Relaxed structures: PdSe2 on InSe

In the stack, the two sheets are strained by up to about 3% to share a cell.

The stack (In28Pd12Se52), relaxed in r2SCAN+rVV10:
92
Lattice="8.0761 0 0 1.4271 24.352 0 0 0 24.1831" pbc="T T F"
Se 3.974 2.322 7
Se 8.013 2.325 7.002
Se 1.868 5.802 7.004
Se 5.903 5.801 7.004
Se 3.801 9.279 7.01
Se 7.839 9.28 7.012
Se 1.698 12.76 7.011
Se 5.736 12.76 7.011
Se 3.634 16.236 7.007
Se 7.671 16.238 7.009
Se 1.532 19.717 7.006
Se 5.567 19.716 7.006
Se 3.464 23.193 7.002
Se 7.501 23.194 7.004
In 0.011 0 8.264
In 4.046 0 8.268
In 1.952 3.478 8.27
In 5.986 3.475 8.27
In 7.916 6.949 8.275
In 3.878 6.951 8.279
In 1.775 10.434 8.279
In 5.81 10.434 8.279
In 3.711 13.917 8.28
In 7.748 13.917 8.278
In 1.609 17.396 8.274
In 5.645 17.396 8.276
In 3.543 20.875 8.277
In 7.579 20.873 8.272
In 4.033 0.008 11.048
In 1.44 24.348 11.039
In 1.962 3.481 11.057
In 5.978 3.475 11.057
In 7.915 6.939 11.062
In 3.876 6.951 11.073
In 1.79 10.435 11.074
In 5.809 10.435 11.074
In 3.708 13.915 11.08
In 7.743 13.908 11.074
In 1.615 17.402 11.065
In 5.636 17.403 11.07
In 3.548 20.874 11.068
In 7.576 20.861 11.057
Se 3.984 2.314 12.337
Se 8.027 2.319 12.302
Se 1.857 5.793 12.345
Se 5.897 5.786 12.338
Se 7.843 9.261 12.318
Se 7.673 16.25 12.32
Se 1.531 19.727 12.338
Se 3.447 23.205 12.321
Se 7.49 23.199 12.285
Se 3.808 9.268 12.356
Se 1.694 12.759 12.358
Se 5.735 12.756 12.363
Se 3.63 16.245 12.35
Se 5.572 19.724 12.354
Se 2.555 3.112 15.642
Se 3.607 6.323 15.639
Se 6.852 7.173 15.646
Se 3.033 11.224 15.636
Se 4.068 14.429 15.638
Se 7.315 15.255 15.643
Se 8.339 18.496 15.632
Se 3.518 19.334 15.638
Se 7.37 2.26 15.671
Se 7.864 10.392 15.67
Se 4.562 22.547 15.669
Se 7.795 23.388 15.699
Pd 0.315 0.171 16.42
Pd 4.349 0.176 16.425
Pd 0.545 4.234 16.409
Pd 4.588 4.232 16.409
Pd 0.793 8.293 16.414
Pd 4.829 8.293 16.407
Pd 5.062 12.344 16.41
Pd 1.022 12.355 16.42
Pd 1.263 16.403 16.399
Pd 5.299 16.4 16.4
Pd 1.499 20.463 16.409
Pd 5.547 20.455 16.419
Se 2.332 1.298 17.189
Se 5.56 2.145 17.226
Se 6.61 5.356 17.192
Se 1.78 6.2 17.182
Se 2.816 9.413 17.19
Se 6.041 10.26 17.209
Se 7.079 13.464 17.219
Se 2.252 14.322 17.191
Se 3.284 17.523 17.189
Se 6.53 18.359 17.19
Se 7.565 21.567 17.235
Se 2.727 22.43 17.196
